Relaxed crystal structures

Pb4OS3 (Pm-3m), relaxed in r2SCAN+rVV10:
{"group": "Pm-3m", "cell": {"a": 5.799}, "sites": [["O", "1a", 0, 0, 0], ["S", "3c", 0, 0.5, 0.5], ["Pb", "3d", 0.5, 0, 0], ["Pb", "1b", 0.5, 0.5, 0.5]]}

Pb4S3F2 (R-3m), relaxed in r2SCAN+rVV10:
{"group": "R-3m", "cell": {"a": 8.208, "c": 11.007}, "sites": [["Pb", "9d", 0.5, 0, 0.5], ["Pb", "3b", 0, 0, 0.5], ["S", "9e", 0.5, 0, 0], ["F", "6c", 0, 0, 0.1142]]}

Pb3Zn2S4 (R-3m), relaxed in r2SCAN+rVV10:
{"group": "R-3m", "cell": {"a": 7.959, "c": 11.665}, "sites": [["S", "9d", 0.5, 0, 0.5], ["S", "3b", 0, 0, 0.5], ["Pb", "9e", 0.5, 0, 0], ["Zn", "6c", 0, 0, 0.0992]]}

PbS (P63/mmc), relaxed in r2SCAN+rVV10:
{"group": "P6_3/mmc", "cell": {"a": 4.092, "c": 7.317}, "sites": [["Pb", "2a", 0, 0, 0], ["S", "2c", "1/3", "2/3", 0.25]]}

Pb2PoS (P63/mmc), relaxed in r2SCAN:
{"group": "P6_3/mmc", "cell": {"a": 4.4, "c": 15.236}, "sites": [["Po", "2a", 0, 0, 0], ["S", "2d", "1/3", "2/3", 0.75], ["Pb", "4f", "1/3", "2/3", 0.1369]]}

Pb2PoS (P63/mmc), relaxed in r2SCAN+rVV10:
{"group": "P6_3/mmc", "cell": {"a": 4.366, "c": 15.171}, "sites": [["Po", "2a", 0, 0, 0], ["S", "2d", "1/3", "2/3", 0.75], ["Pb", "4f", "1/3", "2/3", 0.137]]}

Pb3PoS2 (R-3m), relaxed in r2SCAN+rVV10:
{"group": "R-3m", "cell": {"a": 4.273, "c": 33.795}, "sites": [["Po", "3a", 0, 0, 0], ["Pb", "3b", 0, 0, 0.5], ["Pb", "6c", 0, 0, 0.3961], ["S", "6c", 0, 0, 0.219]]}

Pb2PoS (P-3m1), relaxed in r2SCAN:
{"group": "P-3m1", "cell": {"a": 4.367, "c": 15.497}, "sites": [["Pb", "1a", 0, 0, 0], ["Pb", "1b", 0, 0, 0.5], ["Pb", "2c", 0, 0, 0.2254], ["S", "2d", "1/3", "2/3", 0.1133], ["Po", "2d", "1/3", "2/3", 0.637]]}

Pb5Po2S3 (R-3m), relaxed in r2SCAN+rVV10:
{"group": "R-3m", "cell": {"a": 4.303, "c": 56.607}, "sites": [["S", "3a", 0, 0, 0], ["Pb", "3b", 0, 0, 0.5], ["Pb", "6c", 0, 0, 0.3628], ["Pb", "6c", 0, 0, 0.4246], ["S", "6c", 0, 0, 0.2727], ["Po", "6c", 0, 0, 0.1291]]}

Pb2PoS (R-3m), relaxed in r2SCAN:
{"group": "R-3m", "cell": {"a": 4.423, "c": 67.614}, "sites": [["S", "3a", 0, 0, 0], ["Po", "3b", 0, 0, 0.5], ["Pb", "6c", 0, 0, 0.3095], ["Po", "6c", 0, 0, 0.3879], ["Pb", "6c", 0, 0, 0.0852], ["S", "6c", 0, 0, 0.2228], ["Pb", "6c", 0, 0, 0.136]]}

Pb2PoS (R-3m), relaxed in r2SCAN+rVV10:
{"group": "R-3m", "cell": {"a": 4.391, "c": 67.266}, "sites": [["S", "3a", 0, 0, 0], ["Po", "3b", 0, 0, 0.5], ["Pb", "6c", 0, 0, 0.3096], ["Po", "6c", 0, 0, 0.3878], ["Pb", "6c", 0, 0, 0.0852], ["S", "6c", 0, 0, 0.2228], ["Pb", "6c", 0, 0, 0.1359]]}
